Relaxed structures from a DFT study of Mo(N(CH3)2)4 adsorbed on Mo(110) precovered with 11.4 O per nm²

They can include metastable forms and reference structures, such as a clean host or a free molecule. Learned potentials proposed many of the starting structures, and made any amorphous part.

A slab (C8H24Mo101N4O20), relaxed in rev-vdW-DF2 with the first 50 atoms held:
157
Lattice="13.6343 0 0 -4.5448 12.8545 0 0 0 27.5" pbc="T T F"
Mo 0 0 6
Mo 2.727 0 6
Mo 5.454 0 6
Mo 8.181 0 6
Mo 10.907 0 6
Mo -0.909 2.571 6
Mo 1.818 2.571 6
Mo 4.545 2.571 6
Mo 7.272 2.571 6
Mo 9.998 2.571 6
Mo -1.818 5.142 6
Mo 0.909 5.142 6
Mo 3.636 5.142 6
Mo 6.363 5.142 6
Mo 9.089 5.142 6
Mo -2.727 7.713 6
Mo 0 7.713 6
Mo 2.727 7.713 6
Mo 5.454 7.713 6
Mo 8.181 7.713 6
Mo -3.636 10.284 6
Mo -0.909 10.284 6
Mo 1.818 10.284 6
Mo 4.545 10.284 6
Mo 7.272 10.284 6
Mo 0.909 1.286 8.226
Mo 3.636 1.286 8.226
Mo 6.363 1.286 8.226
Mo 9.089 1.286 8.226
Mo 11.816 1.286 8.226
Mo 0 3.856 8.226
Mo 2.727 3.856 8.226
Mo 5.454 3.856 8.226
Mo 8.181 3.856 8.226
Mo 10.907 3.856 8.226
Mo -0.909 6.427 8.226
Mo 1.818 6.427 8.226
Mo 4.545 6.427 8.226
Mo 7.272 6.427 8.226
Mo 9.999 6.427 8.226
Mo -1.818 8.998 8.226
Mo 0.909 8.998 8.226
Mo 3.636 8.998 8.226
Mo 6.363 8.998 8.226
Mo 9.089 8.998 8.226
Mo -2.727 11.569 8.226
Mo 0 11.569 8.226
Mo 2.727 11.569 8.226
Mo 5.454 11.569 8.226
Mo 8.181 11.569 8.226
Mo 7.314 2.482 10.443
Mo 10.047 2.549 10.449
Mo 1.817 2.612 10.444
Mo 2.738 7.668 10.448
Mo 8.216 7.684 10.444
Mo -2.728 7.761 10.444
Mo 4.587 10.179 10.445
Mo 7.314 10.232 10.435
Mo -3.63 10.344 10.439
Mo 3.664 12.749 10.422
Mo 2.734 0.024 10.465
Mo -0.012 0.052 10.451
Mo 4.558 2.546 10.463
Mo 12.703 2.631 10.497
Mo 3.65 5.115 10.462
Mo 6.403 5.052 10.456
Mo 9.156 5.109 10.48
Mo -1.836 5.198 10.511
Mo 0.888 5.167 10.485
Mo 5.49 7.621 10.458
Mo -0.014 7.725 10.464
Mo 1.829 10.242 10.451
Mo -0.917 10.298 10.455
Mo 0.924 12.829 10.452
Mo 6.419 12.816 10.473
Mo 9.194 0.833 12.608
Mo 8.321 3.433 12.637
Mo 1.052 9.034 12.603
Mo -2.669 11.707 12.628
Mo 6.478 1.105 12.713
Mo 3.741 1.291 12.712
Mo 0.98 1.482 12.654
Mo 5.58 3.674 12.721
Mo 2.816 3.86 12.711
Mo 0.006 4.066 12.695
Mo 7.403 6 12.668
Mo 4.657 6.24 12.718
Mo 1.861 6.439 12.718
Mo 9.945 6.688 12.654
Mo 6.525 8.566 12.67
Mo 3.772 8.807 12.713
Mo -1.79 9.121 12.71
Mo 9.09 9.303 12.65
Mo 5.62 11.115 12.656
Mo 2.876 11.39 12.7
Mo 0.119 11.577 12.678
Mo 11.71 1.606 12.796
Mo -0.99 6.655 12.765
Mo 8.204 11.885 12.77
Mo 10.925 4.167 12.958
O 9.978 2.437 13.651
O 9.062 5.096 13.709
O 8.283 7.668 13.661
O 7.42 10.24 13.652
O 6.201 12.781 13.695
O 2.226 0.436 13.841
O 13.175 0.662 13.814
O -1.356 10.775 13.837
O 7.798 0.136 13.907
O 5.028 0.321 13.917
O 6.92 2.721 13.912
O 4.105 2.905 13.923
O 1.297 3.105 13.893
O 5.988 5.291 13.926
O 3.181 5.496 13.912
O 5.104 7.868 13.914
O 2.271 8.075 13.887
O 4.194 10.419 13.9
O 1.387 10.595 13.877
O 0.307 5.739 14.033
N -1.42 8.022 14.806
H 10.083 8.231 15.042
H -2.619 9.768 15.165
H 11.798 1.856 15.279
H -0.369 2.907 15.251
N 11.37 3.934 15.304
H 0.677 8.057 15.297
Mo -1.339 5.787 15.425
C -2.617 8.689 15.384
H -0.16 9.617 15.484
C 12.25 2.796 15.643
C -0.263 8.525 15.604
H 9.295 4.286 15.726
H 1.766 6.2 15.786
H 9.241 6.298 15.782
H 9.834 2.613 15.919
H 1.888 4.446 16.044
C 10.123 3.664 16.062
C 1.503 5.389 16.468
H -2.579 8.61 16.48
H 12.3 2.676 16.738
N 0.057 5.31 16.702
H -0.434 8.321 16.676
C 9.606 6.498 16.795
N 11.062 6.347 16.9
H 10.31 3.831 17.136
H 9.29 7.516 17.083
H 2.01 5.565 17.432
H 9.104 5.801 17.489
H 0.351 3.62 17.924
C -0.177 4.588 17.955
H -1.243 4.405 18.128
C -2.168 6.814 18.226
H -1.081 6.876 18.323
H -2.589 7.816 18.429
H 0.234 5.154 18.809
H 11.07 6.146 19.015

A slab (C8H24Mo101N4O20), relaxed in rev-vdW-DF2 with the first 50 atoms held:
157
Lattice="13.6343 0 0 -4.5448 12.8545 0 0 0 27.5" pbc="T T F"
Mo 0 0 6
Mo 2.727 0 6
Mo 5.454 0 6
Mo 8.181 0 6
Mo 10.907 0 6
Mo -0.909 2.571 6
Mo 1.818 2.571 6
Mo 4.545 2.571 6
Mo 7.272 2.571 6
Mo 9.998 2.571 6
Mo -1.818 5.142 6
Mo 0.909 5.142 6
Mo 3.636 5.142 6
Mo 6.363 5.142 6
Mo 9.089 5.142 6
Mo -2.727 7.713 6
Mo 0 7.713 6
Mo 2.727 7.713 6
Mo 5.454 7.713 6
Mo 8.181 7.713 6
Mo -3.636 10.284 6
Mo -0.909 10.284 6
Mo 1.818 10.284 6
Mo 4.545 10.284 6
Mo 7.272 10.284 6
Mo 0.909 1.286 8.226
Mo 3.636 1.286 8.226
Mo 6.363 1.286 8.226
Mo 9.089 1.286 8.226
Mo 11.816 1.286 8.226
Mo 0 3.856 8.226
Mo 2.727 3.856 8.226
Mo 5.454 3.856 8.226
Mo 8.181 3.856 8.226
Mo 10.907 3.856 8.226
Mo -0.909 6.427 8.226
Mo 1.818 6.427 8.226
Mo 4.545 6.427 8.226
Mo 7.272 6.427 8.226
Mo 9.999 6.427 8.226
Mo -1.818 8.998 8.226
Mo 0.909 8.998 8.226
Mo 3.636 8.998 8.226
Mo 6.363 8.998 8.226
Mo 9.089 8.998 8.226
Mo -2.727 11.569 8.226
Mo 0 11.569 8.226
Mo 2.727 11.569 8.226
Mo 5.454 11.569 8.226
Mo 8.181 11.569 8.226
Mo 7.288 2.555 10.444
Mo 12.723 2.57 10.445
Mo -2.67 7.686 10.435
Mo -3.584 10.259 10.449
Mo -4.52 12.839 10.444
Mo 2.739 0.007 10.458
Mo 5.466 0.003 10.454
Mo 1.82 2.571 10.459
Mo 4.549 2.568 10.467
Mo 10.024 2.565 10.452
Mo -1.797 5.125 10.454
Mo 0.898 5.147 10.478
Mo 3.645 5.126 10.47
Mo 6.394 5.11 10.47
Mo 9.14 5.103 10.467
Mo 0.005 7.711 10.467
Mo 2.746 7.688 10.454
Mo 5.485 7.68 10.464
Mo 8.227 7.674 10.455
Mo 7.325 10.239 10.472
Mo -0.9 10.285 10.451
Mo 1.836 10.278 10.461
Mo 4.581 10.257 10.46
Mo 3.659 12.836 10.46
Mo 6.399 12.833 10.455
Mo 9.123 1.153 12.62
Mo 11.806 1.186 12.626
Mo 10.1 6.231 12.636
Mo 1.057 9.041 12.593
Mo 6.427 1.213 12.702
Mo 0.909 1.293 12.696
Mo 3.693 1.26 12.71
Mo 8.29 3.661 12.676
Mo 2.787 3.842 12.699
Mo 5.545 3.772 12.713
Mo -0.007 3.896 12.684
Mo 4.649 6.347 12.706
Mo 7.393 6.301 12.699
Mo 1.857 6.433 12.7
Mo 9.27 8.824 12.655
Mo 3.775 8.936 12.701
Mo 6.501 8.873 12.706
Mo -1.69 8.982 12.745
Mo 5.545 11.416 12.689
Mo 8.295 11.442 12.667
Mo 2.828 11.505 12.71
Mo -2.617 11.557 12.682
Mo 0.099 11.583 12.693
Mo -0.963 6.478 12.821
Mo 11.08 3.686 12.913
O 10.427 0.254 13.829
O 13.139 0.275 13.806
O 8.763 5.291 13.842
O 2.3 8.08 13.843
O 9.628 10.499 13.819
O 2.238 0.348 13.869
O 5.011 0.336 13.912
O 7.761 0.294 13.884
O 6.889 2.848 13.901
O 1.289 2.945 13.866
O 4.09 2.914 13.896
O 5.977 5.417 13.885
O 3.183 5.508 13.872
O 7.875 7.938 13.866
O 5.069 7.994 13.893
O 6.888 10.521 13.869
O -1.28 10.636 13.882
O 1.394 10.6 13.871
O 4.134 10.56 13.905
O 0.312 5.49 14.042
N -1.285 7.939 14.596
H 10.217 7.837 14.92
N 11.236 3.21 15.121
Mo -1.363 5.049 15.229
H 0.793 7.935 15.154
C -2.518 8.327 15.325
H -2.662 9.42 15.304
H 11.624 1.128 15.37
H -0.54 2.16 15.361
H 9.174 3.762 15.402
H 9.535 2.019 15.535
C -0.176 8.278 15.52
C 12.048 2.092 15.672
H 1.72 5.651 15.714
H -0.127 9.371 15.668
C 9.905 3.034 15.755
H 9.185 5.727 15.753
H 2.031 3.948 16.115
C 1.493 4.86 16.429
H -2.426 8.042 16.378
N 0.055 4.596 16.531
H -0.359 7.809 16.501
N 11.111 5.769 16.677
C 9.654 5.931 16.717
H 11.989 2.124 16.768
H 10.002 3.127 16.852
H 9.393 6.962 17.013
H 1.876 5.157 17.421
H 9.221 5.258 17.48
H 0.322 2.849 17.691
C -0.182 3.829 17.754
H -1.249 3.673 17.937
C -2.012 6.227 17.977
H -0.921 6.233 18.014
H -2.371 7.249 18.193
H 0.25 4.361 18.619
H 11.227 5.583 18.785

A slab (C8H24Mo101N4O20, net moment 0.2 μB), relaxed in rev-vdW-DF2 with the first 50 atoms held:
157
Lattice="13.6343 0 0 -4.5448 12.8545 0 0 0 27.5" pbc="T T F"
Mo 0 0 6
Mo 2.727 0 6
Mo 5.454 0 6
Mo 8.181 0 6
Mo 10.907 0 6
Mo -0.909 2.571 6
Mo 1.818 2.571 6
Mo 4.545 2.571 6
Mo 7.272 2.571 6
Mo 9.998 2.571 6
Mo -1.818 5.142 6
Mo 0.909 5.142 6
Mo 3.636 5.142 6
Mo 6.363 5.142 6
Mo 9.089 5.142 6
Mo -2.727 7.713 6
Mo 0 7.713 6
Mo 2.727 7.713 6
Mo 5.454 7.713 6
Mo 8.181 7.713 6
Mo -3.636 10.284 6
Mo -0.909 10.284 6
Mo 1.818 10.284 6
Mo 4.545 10.284 6
Mo 7.272 10.284 6
Mo 0.909 1.286 8.226
Mo 3.636 1.286 8.226
Mo 6.363 1.286 8.226
Mo 9.089 1.286 8.226
Mo 11.816 1.286 8.226
Mo 0 3.856 8.226
Mo 2.727 3.856 8.226
Mo 5.454 3.856 8.226
Mo 8.181 3.856 8.226
Mo 10.907 3.856 8.226
Mo -0.909 6.427 8.226
Mo 1.818 6.427 8.226
Mo 4.545 6.427 8.226
Mo 7.272 6.427 8.226
Mo 9.999 6.427 8.226
Mo -1.818 8.998 8.226
Mo 0.909 8.998 8.226
Mo 3.636 8.998 8.226
Mo 6.363 8.998 8.226
Mo 9.089 8.998 8.226
Mo -2.727 11.569 8.226
Mo 0 11.569 8.226
Mo 2.727 11.569 8.226
Mo 5.454 11.569 8.226
Mo 8.181 11.569 8.226
Mo 2.743 0.042 10.443
Mo 5.454 0.022 10.444
Mo 1.825 2.614 10.444
Mo -1.804 5.145 10.435
Mo -2.703 7.687 10.448
Mo -0.923 10.333 10.443
Mo -4.482 12.811 10.442
Mo 7.284 2.544 10.466
Mo 10.03 2.491 10.453
Mo -0.859 2.559 10.481
Mo 4.551 2.587 10.477
Mo 6.368 5.108 10.476
Mo 9.112 5.063 10.462
Mo 0.897 5.177 10.462
Mo 3.634 5.155 10.469
Mo 8.216 7.621 10.467
Mo 2.725 7.712 10.47
Mo 5.471 7.677 10.471
Mo -0.017 7.785 10.461
Mo -3.588 10.243 10.458
Mo 4.571 10.243 10.46
Mo 7.316 10.2 10.463
Mo 1.812 10.296 10.461
Mo 3.653 12.82 10.462
Mo 6.43 12.777 10.478
Mo 12.007 0.983 12.628
Mo 3.715 1.38 12.649
Mo -0.072 4.063 12.647
Mo -0.955 6.647 12.649
Mo 0.895 9.13 12.61
Mo 2.855 11.586 12.633
Mo 9.219 1.109 12.714
Mo 6.453 1.264 12.718
Mo 1.014 1.54 12.69
Mo 10.956 3.466 12.675
Mo 8.259 3.666 12.731
Mo 5.527 3.837 12.738
Mo 2.748 4.006 12.709
Mo 10.087 6.01 12.69
Mo 7.375 6.255 12.744
Mo 4.619 6.41 12.725
Mo 1.81 6.579 12.654
Mo 9.264 8.586 12.668
Mo 6.477 8.814 12.732
Mo 3.685 9.021 12.7
Mo -1.784 9.284 12.703
Mo 8.334 11.138 12.658
Mo 5.607 11.413 12.724
Mo 0.051 11.679 12.691
Mo -2.778 11.881 12.671
O 0.005 0.011 13.656
O -1.686 4.98 13.687
O -2.598 7.603 13.687
O -3.568 10.226 13.69
O 10.608 0.205 13.879
O 7.743 0.298 13.909
O 4.983 0.399 13.917
O 9.613 2.719 13.937
O 6.82 2.874 13.948
O 4.022 2.972 13.886
O 1.235 3.14 13.876
O 8.7 5.285 13.942
O 5.905 5.465 13.939
O 3.079 5.65 13.896
O 7.815 7.874 13.933
O 4.981 8.06 13.915
O 2.151 8.203 13.864
O 6.912 10.447 13.922
O 4.086 10.649 13.9
O -0.255 10.114 14.123
H -2.174 12.645 14.715
H 0.413 7.612 15.412
H -2.725 11.068 15.434
H -1.147 6.75 15.545
H 3.591 9.287 15.726
C -2.298 12.049 15.676
H 3.45 11.688 15.994
H 4.346 1.026 16.068
C -0.465 7.452 16.06
H 1.881 12.474 16.104
N -1.159 8.703 16.314
Mo -0.06 10.291 16.349
N 1.861 10.352 16.268
N -1.026 11.955 16.328
H -3.027 12.627 16.273
H 2.281 8.268 16.357
H 10.533 7.945 16.479
C 2.78 9.238 16.468
C 2.481 11.653 16.516
C 4.004 0.363 16.881
H -0.133 6.965 16.999
C -2.395 8.561 17.064
H -2.866 9.539 17.234
H 3.185 0.868 17.422
H 3.23 9.313 17.476
H 4.831 0.187 17.578
H 2.639 11.802 17.602
H -2.221 8.075 18.043
N -0.082 10.399 18.345
H 1.422 8.914 18.556
H -1.745 11.688 18.596
C 0.74 9.518 19.165
C -1.07 11.061 19.185
H -1.683 10.319 19.731
H 0.109 8.826 19.755
H 1.344 10.1 19.887
H -0.573 11.689 19.949

A slab (C8H24Mo101N4O20), relaxed in rev-vdW-DF2 with the first 50 atoms held:
157
Lattice="13.6343 0 0 -4.5448 12.8545 0 0 0 27.5" pbc="T T F"
Mo 0 0 6
Mo 2.727 0 6
Mo 5.454 0 6
Mo 8.181 0 6
Mo 10.907 0 6
Mo -0.909 2.571 6
Mo 1.818 2.571 6
Mo 4.545 2.571 6
Mo 7.272 2.571 6
Mo 9.998 2.571 6
Mo -1.818 5.142 6
Mo 0.909 5.142 6
Mo 3.636 5.142 6
Mo 6.363 5.142 6
Mo 9.089 5.142 6
Mo -2.727 7.713 6
Mo 0 7.713 6
Mo 2.727 7.713 6
Mo 5.454 7.713 6
Mo 8.181 7.713 6
Mo -3.636 10.284 6
Mo -0.909 10.284 6
Mo 1.818 10.284 6
Mo 4.545 10.284 6
Mo 7.272 10.284 6
Mo 0.909 1.286 8.226
Mo 3.636 1.286 8.226
Mo 6.363 1.286 8.226
Mo 9.089 1.286 8.226
Mo 11.816 1.286 8.226
Mo 0 3.856 8.226
Mo 2.727 3.856 8.226
Mo 5.454 3.856 8.226
Mo 8.181 3.856 8.226
Mo 10.907 3.856 8.226
Mo -0.909 6.427 8.226
Mo 1.818 6.427 8.226
Mo 4.545 6.427 8.226
Mo 7.272 6.427 8.226
Mo 9.999 6.427 8.226
Mo -1.818 8.998 8.226
Mo 0.909 8.998 8.226
Mo 3.636 8.998 8.226
Mo 6.363 8.998 8.226
Mo 9.089 8.998 8.226
Mo -2.727 11.569 8.226
Mo 0 11.569 8.226
Mo 2.727 11.569 8.226
Mo 5.454 11.569 8.226
Mo 8.181 11.569 8.226
Mo 7.312 2.489 10.441
Mo 10.041 2.55 10.437
Mo 5.48 7.617 10.45
Mo 2.739 7.666 10.438
Mo 8.201 7.666 10.428
Mo 1.834 10.244 10.424
Mo 4.584 10.175 10.424
Mo -0.914 10.307 10.432
Mo 0.93 12.833 10.44
Mo 3.664 12.753 10.428
Mo -0.009 0.036 10.506
Mo 2.746 0.03 10.454
Mo -0.927 2.632 10.489
Mo 1.819 2.601 10.45
Mo 4.564 2.551 10.461
Mo 3.645 5.111 10.466
Mo 6.396 5.055 10.459
Mo 9.15 5.111 10.479
Mo -1.841 5.205 10.509
Mo 0.891 5.165 10.489
Mo -0.014 7.73 10.475
Mo -2.737 7.769 10.451
Mo 7.323 10.23 10.475
Mo -3.633 10.328 10.469
Mo 6.419 12.815 10.472
Mo 1.008 9.029 12.522
Mo 9.201 0.869 12.609
Mo 8.32 3.453 12.632
Mo 9.924 6.727 12.65
Mo 5.592 11.131 12.616
Mo 2.863 11.419 12.647
Mo 6.487 1.127 12.706
Mo 3.753 1.275 12.713
Mo 0.995 1.458 12.672
Mo 5.575 3.685 12.727
Mo 2.813 3.847 12.708
Mo 0.006 4.059 12.692
Mo 7.386 6.027 12.66
Mo 4.639 6.255 12.717
Mo 1.852 6.42 12.712
Mo 6.501 8.566 12.656
Mo 3.711 8.846 12.706
Mo -1.739 9.082 12.72
Mo 0.174 11.56 12.665
Mo -2.582 11.693 12.651
Mo 11.728 1.659 12.768
Mo -1.003 6.637 12.782
Mo 9.06 9.376 12.765
Mo 8.083 11.955 12.917
Mo 10.915 4.193 12.954
O 9.978 2.454 13.652
O 9.053 5.128 13.698
O 8.278 7.712 13.662
O 7.172 10.255 13.698
O 6.279 12.791 13.68
O -1.225 10.72 13.845
O 7.794 0.122 13.883
O 5.066 0.265 13.905
O 2.273 0.462 13.87
O 13.157 0.784 13.879
O 6.924 2.738 13.917
O 4.107 2.89 13.922
O 1.292 3.099 13.89
O 5.978 5.311 13.924
O 3.166 5.492 13.907
O 5.046 7.891 13.898
O 2.192 8.122 13.853
O 4.116 10.458 13.879
O 9.574 10.99 13.858
O 0.302 5.73 14.041
N -1.371 8.002 14.842
H 10.145 8.288 15.076
H -2.512 9.788 15.2
H 11.745 1.885 15.346
H -0.416 2.916 15.292
N 11.334 3.965 15.324
H 0.72 7.95 15.339
C -2.539 8.712 15.421
H -0.029 9.568 15.416
Mo -1.335 5.79 15.451
C -0.19 8.492 15.607
C 12.203 2.826 15.692
H 9.259 4.345 15.72
H 1.798 6.15 15.773
H 9.271 6.354 15.8
H 9.776 2.664 15.917
H 1.872 4.394 16.028
C 10.075 3.711 16.065
C 1.52 5.348 16.459
H -2.502 8.628 16.516
N 0.076 5.31 16.711
H -0.375 8.379 16.69
H 12.255 2.739 16.79
C 9.632 6.549 16.817
N 11.083 6.368 16.933
H 10.251 3.874 17.142
H 9.334 7.574 17.098
H 2.045 5.508 17.415
H 9.108 5.864 17.507
H 0.35 3.631 17.95
C -0.159 4.609 17.976
H -1.225 4.446 18.163
C -2.142 6.833 18.257
H -1.054 6.891 18.35
H -2.559 7.836 18.462
H 0.273 5.177 18.819
H 11.099 6.166 19.048

A slab (C8H24Mo101N4O20, net moment 1 μB), relaxed in rev-vdW-DF2 with the first 50 atoms held:
157
Lattice="13.6343 0 0 -4.5448 12.8545 0 0 0 27.5" pbc="T T F"
Mo 0 0 6
Mo 2.727 0 6
Mo 5.454 0 6
Mo 8.181 0 6
Mo 10.907 0 6
Mo -0.909 2.571 6
Mo 1.818 2.571 6
Mo 4.545 2.571 6
Mo 7.272 2.571 6
Mo 9.998 2.571 6
Mo -1.818 5.142 6
Mo 0.909 5.142 6
Mo 3.636 5.142 6
Mo 6.363 5.142 6
Mo 9.089 5.142 6
Mo -2.727 7.713 6
Mo 0 7.713 6
Mo 2.727 7.713 6
Mo 5.454 7.713 6
Mo 8.181 7.713 6
Mo -3.636 10.284 6
Mo -0.909 10.284 6
Mo 1.818 10.284 6
Mo 4.545 10.284 6
Mo 7.272 10.284 6
Mo 0.909 1.286 8.226
Mo 3.636 1.286 8.226
Mo 6.363 1.286 8.226
Mo 9.089 1.286 8.226
Mo 11.816 1.286 8.226
Mo 0 3.856 8.226
Mo 2.727 3.856 8.226
Mo 5.454 3.856 8.226
Mo 8.181 3.856 8.226
Mo 10.907 3.856 8.226
Mo -0.909 6.427 8.226
Mo 1.818 6.427 8.226
Mo 4.545 6.427 8.226
Mo 7.272 6.427 8.226
Mo 9.999 6.427 8.226
Mo -1.818 8.998 8.226
Mo 0.909 8.998 8.226
Mo 3.636 8.998 8.226
Mo 6.363 8.998 8.226
Mo 9.089 8.998 8.226
Mo -2.727 11.569 8.226
Mo 0 11.569 8.226
Mo 2.727 11.569 8.226
Mo 5.454 11.569 8.226
Mo 8.181 11.569 8.226
Mo 2.724 0.046 10.428
Mo 10.033 2.484 10.445
Mo 1.818 2.615 10.444
Mo -1.795 5.134 10.433
Mo -0.006 7.755 10.432
Mo -3.59 10.257 10.448
Mo -0.915 10.329 10.431
Mo -4.485 12.815 10.437
Mo 5.453 0.001 10.482
Mo 7.285 2.529 10.461
Mo -0.855 2.55 10.476
Mo 4.55 2.585 10.47
Mo 6.373 5.107 10.463
Mo 9.118 5.061 10.451
Mo 0.894 5.172 10.471
Mo 3.633 5.158 10.465
Mo 8.22 7.63 10.466
Mo -2.685 7.696 10.455
Mo 2.72 7.713 10.487
Mo 5.473 7.677 10.471
Mo 4.567 10.244 10.476
Mo 7.314 10.205 10.463
Mo 1.817 10.284 10.484
Mo 3.657 12.811 10.467
Mo 6.428 12.775 10.478
Mo 12.014 0.965 12.639
Mo 3.697 1.426 12.641
Mo 10.969 3.445 12.649
Mo 9.214 1.092 12.716
Mo 6.482 1.267 12.723
Mo 1.03 1.526 12.703
Mo 8.274 3.662 12.718
Mo 5.542 3.837 12.722
Mo 2.749 4.022 12.7
Mo -0.085 4.064 12.668
Mo 10.109 5.994 12.674
Mo 7.386 6.232 12.717
Mo 4.627 6.399 12.728
Mo 1.812 6.605 12.676
Mo -0.92 6.658 12.666
Mo 9.232 8.57 12.685
Mo 6.491 8.814 12.728
Mo 3.743 8.988 12.728
Mo -1.804 9.243 12.658
Mo 0.894 9.172 12.673
Mo 8.338 11.139 12.661
Mo 5.601 11.402 12.739
Mo 2.847 11.558 12.726
Mo 0.005 11.725 12.665
Mo -2.717 11.834 12.666
O -4.496 12.845 13.648
O -1.71 4.998 13.676
O -2.595 7.614 13.661
O -3.516 10.213 13.657
O 10.614 0.198 13.886
O 4.955 0.455 13.872
O 9.616 2.717 13.936
O 4.034 3.011 13.885
O 1.231 3.15 13.87
O 8.705 5.28 13.938
O 5.918 5.452 13.94
O 3.094 5.653 13.905
O 7.823 7.851 13.927
O 5.028 8.029 13.935
O 2.199 8.208 13.866
O 6.929 10.432 13.926
O 4.139 10.613 13.935
O 1.309 10.766 13.865
O 7.764 0.326 13.956
O 6.832 2.888 13.951
H 4.793 1.958 15.687
H 7.636 6.112 15.815
H 10.282 4.182 15.858
H 6.214 7.156 16.048
H 9.211 1.82 16.108
H 6.457 1.653 16.197
H 3.69 4.006 16.38
C 7.123 6.763 16.534
C 5.46 1.934 16.559
H 7.788 7.612 16.776
C 9.895 4.433 16.859
H 9.62 5.495 16.861
C 9.031 2.162 17.14
N 5.467 3.238 17.211
N 8.739 3.595 17.156
H 5.093 1.159 17.26
C 4.133 3.805 17.371
H 8.183 1.585 17.546
H 10.698 4.263 17.6
H 9.921 1.943 17.757
N 6.789 6.023 17.751
H 3.477 3.095 17.909
Mo 7.047 4.138 17.858
H 4.165 4.746 17.939
H 5.08 7.157 18.261
C 6.03 6.817 18.711
H 6.604 7.717 18.993
H 5.809 6.233 19.614
H 5.904 2.065 19.725
N 7.079 3.816 19.784
H 8.312 5.486 20.174
C 6.572 2.603 20.41
H 7.393 1.922 20.706
C 7.947 4.577 20.672
H 8.824 3.981 20.988
H 6.003 2.852 21.325
H 7.402 4.88 21.586
